Relaxed structures from a DFT study of the aqueous cleavage of the Si-O bond of Si(CH2Cl)(OH)2-OSiH3 (a cluster model of a low-k film or a silane's monolayer) by H3PO4; 3 further explicit waters

They can include metastable forms and fragments. Learned potentials proposed many of the starting structures.

The reactants' complex (1 C, 1 Cl, 16 H, 10 O, 1 P and 2 Si atoms, singlet), relaxed in B3LYP-D4 in a continuum of water:
31
pbc="F F F"
O 0.041 0.227 1.501
Si 0.565 -1.268 1.08
O 1.186 -1.284 -0.438
C 1.815 -1.809 2.356
Cl 3.277 -0.722 2.349
O -0.652 -2.347 1.079
Si -2.256 -2.68 0.902
O -0.57 3.191 -0.841
P -1.524 2.015 -1.251
O -2.796 2.761 -1.835
O -0.932 1.335 -2.517
O -1.836 1.079 -0.135
O -0.567 -1.17 -2.532
O 1.447 2.42 0.622
O 2.645 0.775 -1.252
H -0.703 0.59 0.936
H 1.788 -0.537 -0.73
H 1.399 -1.775 3.372
H 2.176 -2.827 2.16
H -3.063 -1.694 1.659
H -2.498 -4.043 1.424
H -2.619 -2.619 -0.535
H 0.222 2.934 -0.261
H -3.286 3.297 -1.187
H -0.828 0.302 -2.507
H 0.054 -1.323 -1.776
H -1.368 -1.674 -2.318
H 1.063 1.68 1.15
H 1.843 3.041 1.253
H 2.377 1.466 -0.604
H 3.599 0.66 -1.123

The products' complex (1 C, 1 Cl, 16 H, 10 O, 1 P and 2 Si atoms, singlet), relaxed in B3LYP-D4 in a continuum of water:
31
pbc="F F F"
O 0.145 0.995 2.451
Si -0.541 -0.004 1.372
O -2.165 0.194 1.355
C -0.02 -1.763 1.694
Cl -0.763 -2.92 0.508
O 2.781 0.918 1.89
Si 3.921 -0.048 2.614
O 2.35 0.673 -0.71
P 0.976 0.576 -1.264
O -0.143 0.427 -0.167
O 0.828 -0.673 -2.188
O 0.589 1.865 -2.052
O -1.553 -1.324 -2.861
O -1.88 2.2 -2.609
O -3.169 0.197 -1.257
H 1.136 1.052 2.405
H -2.712 -0.065 2.112
H 1.071 -1.874 1.614
H -0.325 -2.088 2.698
H 3.775 0.163 4.071
H 3.689 -1.477 2.282
H 5.288 0.331 2.178
H 2.681 0.863 0.896
H -2.942 0.186 -0.301
H -0.13 -0.938 -2.461
H -2.184 -0.856 -2.26
H -1.705 -2.27 -2.714
H -2.059 2.055 -3.551
H -0.406 1.981 -2.301
H -2.405 1.509 -2.132
H -4.133 0.115 -1.309

An intermediate (1 C, 1 Cl, 16 H, 10 O, 1 P and 2 Si atoms, singlet), relaxed in B3LYP-D4 in a continuum of water:
31
pbc="F F F"
O 0.483 1.372 -1.992
Si -0.024 1.322 -0.387
O -1.577 0.707 -0.036
C -0.505 3.181 -0.226
Cl -1.871 3.686 -1.35
O 1.082 1.442 0.843
Si 2.163 0.46 1.609
O -1.671 -1.755 -0.861
P -0.103 -1.889 -0.82
O 0.278 -3.003 0.178
O 0.399 -2.429 -2.182
O 0.484 -0.538 -0.473
O 0.938 -0.565 -3.795
O -1.828 -0.401 2.547
O -0.613 -2.797 2.514
H 0.406 2.241 -2.413
H -2.297 1.356 -0.074
H -0.857 3.426 0.784
H 0.334 3.849 -0.467
H 3.173 -0.083 0.67
H 1.493 -0.652 2.321
H 2.857 1.31 2.608
H -1.924 -0.828 -0.57
H -0.086 -2.915 1.162
H 0.629 -1.699 -2.892
H 1.877 -0.567 -4.039
H 0.822 0.203 -3.173
H -1.739 0.005 1.657
H -1.393 0.222 3.149
H -1.05 -1.9 2.566
H 0.125 -2.761 3.143

A reactant or product on its own (1 C, 1 Cl, 6 H, 6 O, 1 P and 1 Si atoms, singlet), relaxed in B3LYP-D4 in a continuum of water:
16
pbc="F F F"
O -0.438 0.632 3.181
P -0.847 0.11 1.871
O -2.341 0.428 1.446
O -0.652 -1.457 1.8
O -0.065 0.716 0.655
Si 0.292 0.287 -0.911
O -0.364 1.337 -1.959
O -0.326 -1.226 -0.981
C 2.128 0.384 -1.152
Cl 2.976 -0.682 0.046
H -3.021 0.175 2.096
H -0.689 -1.821 0.888
H -1.325 1.441 -2.044
H -0.25 -1.78 -1.774
H 2.502 1.407 -1.006
H 2.421 0.047 -2.157
